Relaxed surfaces of YIn6Ni4 (P-6m2)

Miller indices refer to the conventional cell with roughly a = 7.6 Å, c = 4.0 Å. A slab's termination, or an adsorbate's site, needn't be the most stable one. Unless it was free, the lattice is the bulk crystal's, which may come from another functional.

A (20-21) slab (18 In, 12 Ni and 3 Y atoms), relaxed in r2SCAN with the first 11 atoms held:
33
Lattice="7.4218 0 0 3.7109 10.6196 0 0 0 22.1967" pbc="T T F"
Ni 3.711 2.068 10.208
In 7.422 9.899 10.384
In 3.711 6.986 10.724
In 2.129 4.303 10.76
In 5.293 4.303 10.76
Y 7.422 6.729 11.061
In 1.489 1.292 11.229
In 5.933 1.292 11.229
Ni 5.021 9.251 11.237
Ni 9.822 9.251 11.237
Ni 7.422 3.369 11.988
In 7.422 6.629 7.758
Ni 7.422 9.464 7.864
In 2.137 0.974 8.091
In 5.285 0.974 8.091
In 3.711 3.833 8.058
In 5.176 8.532 8.56
In 9.668 8.532 8.56
Y 7.422 3.373 8.755
Ni 2.239 5.907 8.77
Ni 5.182 5.907 8.77
Ni 7.422 0.003 9.42
Ni 3.711 5.372 12.778
Y 7.422 9.979 13.34
In 5.148 7.643 13.401
In 9.696 7.643 13.401
In 3.711 2.621 13.469
Ni 1.196 2.002 13.647
Ni 6.226 2.002 13.647
In 3.711 10.309 13.602
In 5.942 4.619 13.833
In 8.901 4.619 13.833
Ni 7.422 6.751 13.786

A (20-21) slab (18 In, 12 Ni and 3 Y atoms), relaxed in r2SCAN with the first 17 atoms held:
33
Lattice="7.4218 0 0 3.7109 10.6196 0 0 0 22.1967" pbc="T T F"
In 7.422 6.629 6.508
Ni 7.422 9.464 6.614
In 2.137 0.974 6.841
In 5.285 0.974 6.841
In 3.711 3.833 6.808
In 5.176 8.532 7.31
In 9.668 8.532 7.31
Y 7.422 3.373 7.505
Ni 2.239 5.907 7.52
Ni 5.182 5.907 7.52
Ni 7.422 0.003 8.17
Ni 3.711 2.068 8.958
In 7.422 9.899 9.134
In 2.129 4.303 9.51
In 5.293 4.303 9.51
In 3.711 6.986 9.474
Y 7.422 6.729 9.811
In 1.515 1.246 9.945
In 5.907 1.246 9.945
Ni 4.991 9.259 9.997
Ni 9.852 9.259 9.997
Ni 7.422 3.368 10.637
Ni 3.711 5.373 11.527
Y 7.422 9.975 12.091
In 3.711 2.621 12.203
In 5.146 7.644 12.158
In 9.698 7.644 12.158
Ni 1.192 2.015 12.339
Ni 6.23 2.015 12.339
In 3.711 10.323 12.347
Ni 7.422 6.758 12.532
In 5.955 4.615 12.555
In 8.889 4.615 12.555

A (20-21) slab (18 In, 12 Ni and 3 Y atoms), relaxed in r2SCAN with the first 17 atoms held:
33
Lattice="7.4218 0 0 3.7109 10.6196 0 0 0 22.1967" pbc="T T F"
In 5.942 4.619 7.113
In 8.901 4.619 7.113
Ni 7.422 6.751 7.161
Ni 1.196 2.002 7.299
Ni 6.226 2.002 7.299
In 3.711 10.309 7.345
In 3.711 2.621 7.477
In 5.148 7.643 7.546
In 9.696 7.643 7.546
Y 7.422 9.979 7.607
Ni 3.711 5.372 8.169
Ni 7.422 3.369 8.958
In 1.489 1.292 9.717
In 5.933 1.292 9.717
Ni 5.021 9.251 9.71
Ni 9.822 9.251 9.71
Y 7.422 6.729 9.886
In 2.211 4.252 10.054
In 5.211 4.252 10.054
In 3.711 7.004 10.257
In 7.422 9.953 10.637
Ni 3.711 2.139 10.758
Ni 7.422 0.003 11.525
Y 7.422 3.535 12.104
Ni 2.101 5.904 12.058
Ni 5.321 5.904 12.058
In 5.185 8.562 12.398
In 9.658 8.562 12.398
In 3.711 3.955 12.844
In 2.116 1.045 12.852
In 5.306 1.045 12.852
Ni 7.422 9.534 13.146
In 7.422 6.737 13.23

A (20-21) slab with H added as an adsorbate (1 H, 18 In, 12 Ni and 3 Y atoms), relaxed in r2SCAN with the first 17 atoms held:
34
Lattice="7.4218 0 0 3.7109 10.6196 0 0 0 22.1967" pbc="T T F"
In 7.422 6.629 6.508
Ni 7.422 9.464 6.614
In 2.137 0.974 6.841
In 5.285 0.974 6.841
In 3.711 3.833 6.808
In 5.176 8.532 7.31
In 9.668 8.532 7.31
Y 7.422 3.373 7.505
Ni 2.239 5.907 7.52
Ni 5.182 5.907 7.52
Ni 7.422 0.003 8.17
Ni 3.711 2.068 8.958
In 7.422 9.899 9.134
In 2.129 4.303 9.51
In 5.293 4.303 9.51
In 3.711 6.986 9.474
Y 7.422 6.729 9.811
In 5.902 1.241 9.92
In 1.488 1.264 9.912
Ni 9.855 9.248 9.955
Ni 5.003 9.271 10.045
Ni 7.439 3.336 10.651
Ni 3.644 5.376 11.538
In 3.785 2.669 12.031
In 9.617 7.658 12.134
Y 7.169 10.042 12.121
In 5.087 7.593 12.179
Ni 6.302 2.033 12.314
In 10.993 10.283 12.281
Ni 1.356 1.795 12.403
Ni 7.39 6.699 12.532
In 8.844 4.501 12.57
In 5.917 4.62 12.569
H 2.126 0.815 13.309

A (20-21) slab with H added as an adsorbate (1 H, 18 In, 12 Ni and 3 Y atoms), relaxed in r2SCAN with the first 17 atoms held:
34
Lattice="7.4218 0 0 3.7109 10.6196 0 0 0 22.1967" pbc="T T F"
In 7.422 6.629 6.508
Ni 7.422 9.464 6.614
In 2.137 0.974 6.841
In 5.285 0.974 6.841
In 3.711 3.833 6.808
In 5.176 8.532 7.31
In 9.668 8.532 7.31
Y 7.422 3.373 7.505
Ni 2.239 5.907 7.52
Ni 5.182 5.907 7.52
Ni 7.422 0.003 8.17
Ni 3.711 2.068 8.958
In 7.422 9.899 9.134
In 2.129 4.303 9.51
In 5.293 4.303 9.51
In 3.711 6.986 9.474
Y 7.422 6.729 9.811
In 1.518 1.256 9.96
In 5.904 1.255 9.96
Ni 4.997 9.257 9.996
Ni 9.848 9.257 9.996
Ni 7.421 3.35 10.623
Ni 3.71 5.363 11.511
Y 7.418 9.954 12.081
In 3.712 2.588 12.23
In 5.153 7.61 12.159
In 9.688 7.61 12.157
In 3.711 10.263 12.267
Ni 1.216 1.938 12.426
Ni 6.21 1.94 12.426
In 5.944 4.574 12.544
In 8.899 4.574 12.544
Ni 7.421 6.693 12.527
H 7.424 2.098 13.447

A (20-21) slab with H added as an adsorbate (1 H, 18 In, 12 Ni and 3 Y atoms), relaxed in r2SCAN with the first 17 atoms held:
34
Lattice="7.4218 0 0 3.7109 10.6196 0 0 0 22.1967" pbc="T T F"
In 5.942 4.619 7.113
In 8.901 4.619 7.113
Ni 7.422 6.751 7.161
Ni 1.196 2.002 7.299
Ni 6.226 2.002 7.299
In 3.711 10.309 7.345
In 3.711 2.621 7.477
In 5.148 7.643 7.546
In 9.696 7.643 7.546
Y 7.422 9.979 7.607
Ni 3.711 5.372 8.169
Ni 7.422 3.369 8.958
In 1.489 1.292 9.717
In 5.933 1.292 9.717
Ni 5.021 9.251 9.71
Ni 9.822 9.251 9.71
Y 7.422 6.729 9.886
In 2.202 4.282 10.096
In 5.22 4.282 10.096
In 3.711 7.011 10.209
In 7.422 9.966 10.628
Ni 3.711 2.141 10.657
Ni 3.711 10.614 11.547
Y 7.422 3.34 12.079
Ni 2.348 5.866 12.217
Ni 5.074 5.866 12.217
In 5.217 8.528 12.344
In 9.627 8.528 12.344
In 2.118 0.967 12.906
In 5.304 0.967 12.906
In 3.711 3.671 12.853
H 3.711 6.138 13.031
In 7.422 6.535 13.136
Ni 7.422 9.464 13.132

A (20-21) slab with H added as an adsorbate (1 H, 18 In, 12 Ni and 3 Y atoms), relaxed in r2SCAN with the first 17 atoms held:
34
Lattice="7.4218 0 0 3.7109 10.6196 0 0 0 22.1967" pbc="T T F"
In 5.942 4.619 7.113
In 8.901 4.619 7.113
Ni 7.422 6.751 7.161
Ni 1.196 2.002 7.299
Ni 6.226 2.002 7.299
In 3.711 10.309 7.345
In 3.711 2.621 7.477
In 5.148 7.643 7.546
In 9.696 7.643 7.546
Y 7.422 9.979 7.607
Ni 3.711 5.372 8.169
Ni 7.422 3.369 8.958
In 1.489 1.292 9.717
In 5.933 1.292 9.717
Ni 5.021 9.251 9.71
Ni 9.822 9.251 9.71
Y 7.422 6.729 9.886
In 2.208 4.241 10.053
In 5.214 4.241 10.053
In 3.711 6.977 10.242
In 7.422 9.941 10.656
Ni 3.711 2.142 10.78
Ni 7.422 0.013 11.531
Ni 5.378 5.912 12.038
Ni 9.465 5.912 12.038
Y 7.422 3.556 12.126
In 5.189 8.554 12.331
In 9.654 8.554 12.331
In 2.13 1.013 12.846
In 5.291 1.013 12.846
In 3.711 4.004 12.824
Ni 7.422 9.447 13.235
In 7.422 6.748 13.334
H 7.422 8.53 14.486

A (20-21) slab with CO added as an adsorbate (1 C, 18 In, 12 Ni, 1 O and 3 Y atoms), relaxed in r2SCAN with the first 17 atoms held:
35
Lattice="7.4218 0 0 3.7109 10.6196 0 0 0 22.1967" pbc="T T F"
In 7.422 6.629 6.508
Ni 7.422 9.464 6.614
In 2.137 0.974 6.841
In 5.285 0.974 6.841
In 3.711 3.833 6.808
In 5.176 8.532 7.31
In 9.668 8.532 7.31
Y 7.422 3.373 7.505
Ni 2.239 5.907 7.52
Ni 5.182 5.907 7.52
Ni 7.422 0.003 8.17
Ni 3.711 2.068 8.958
In 7.422 9.899 9.134
In 2.129 4.303 9.51
In 5.293 4.303 9.51
In 3.711 6.986 9.474
Y 7.422 6.729 9.811
In 1.515 1.247 9.941
In 5.906 1.247 9.941
Ni 4.991 9.261 9.988
Ni 9.852 9.261 9.988
Ni 7.422 3.38 10.643
Ni 3.711 5.372 11.527
In 5.168 7.627 12.115
In 9.677 7.626 12.116
Y 7.423 9.941 12.121
In 3.711 2.649 12.186
Ni 1.19 2.054 12.326
Ni 6.231 2.053 12.326
In 3.711 10.338 12.326
In 5.98 4.684 12.556
In 8.864 4.684 12.556
Ni 7.422 6.889 12.95
C 7.418 7.224 14.662
O 7.414 7.451 15.79

A (20-21) slab with CO added as an adsorbate (1 C, 18 In, 12 Ni, 1 O and 3 Y atoms), relaxed in r2SCAN with the first 17 atoms held:
35
Lattice="7.4218 0 0 3.7109 10.6196 0 0 0 22.1967" pbc="T T F"
In 7.422 6.629 6.508
Ni 7.422 9.464 6.614
In 2.137 0.974 6.841
In 5.285 0.974 6.841
In 3.711 3.833 6.808
In 5.176 8.532 7.31
In 9.668 8.532 7.31
Y 7.422 3.373 7.505
Ni 2.239 5.907 7.52
Ni 5.182 5.907 7.52
Ni 7.422 0.003 8.17
Ni 3.711 2.068 8.958
In 7.422 9.899 9.134
In 2.129 4.303 9.51
In 5.293 4.303 9.51
In 3.711 6.986 9.474
Y 7.422 6.729 9.811
In 1.503 1.256 9.874
Ni 5.013 9.235 9.944
In 5.911 1.248 9.983
Ni 9.857 9.269 10.017
Ni 7.398 3.328 10.679
Ni 3.728 5.369 11.524
In 3.691 2.678 11.92
In 9.688 7.646 12.133
In 5.148 7.579 12.166
Y 7.332 9.984 12.184
In 3.885 10.277 12.198
Ni 1.24 1.993 12.291
Ni 6.171 1.878 12.526
Ni 7.429 6.718 12.54
In 5.972 4.553 12.576
In 8.901 4.603 12.569
C 5.348 0.933 13.692
O 4.66 0.111 14.227

A (20-21) slab with CO added as an adsorbate (1 C, 18 In, 12 Ni, 1 O and 3 Y atoms), relaxed in r2SCAN with the first 17 atoms held:
35
Lattice="7.4218 0 0 3.7109 10.6196 0 0 0 22.1967" pbc="T T F"
In 5.942 4.619 7.113
In 8.901 4.619 7.113
Ni 7.422 6.751 7.161
Ni 1.196 2.002 7.299
Ni 6.226 2.002 7.299
In 3.711 10.309 7.345
In 3.711 2.621 7.477
In 5.148 7.643 7.546
In 9.696 7.643 7.546
Y 7.422 9.979 7.607
Ni 3.711 5.372 8.169
Ni 7.422 3.369 8.958
In 1.489 1.292 9.717
In 5.933 1.292 9.717
Ni 5.021 9.251 9.71
Ni 9.822 9.251 9.71
Y 7.422 6.729 9.886
In 2.212 4.246 10.055
In 5.209 4.246 10.055
In 3.711 7.008 10.255
In 7.422 9.944 10.698
Ni 3.711 2.14 10.785
Ni 3.711 10.616 11.531
Ni 2.089 5.919 12.049
Ni 5.333 5.92 12.049
Y 7.421 3.574 12.119
In 5.203 8.575 12.375
In 9.64 8.575 12.375
In 2.088 1.097 12.815
In 5.334 1.096 12.814
In 3.712 3.992 12.842
In 7.422 6.739 13.239
Ni 7.422 9.61 13.339
C 7.421 9.72 15.079
O 7.42 9.797 16.224
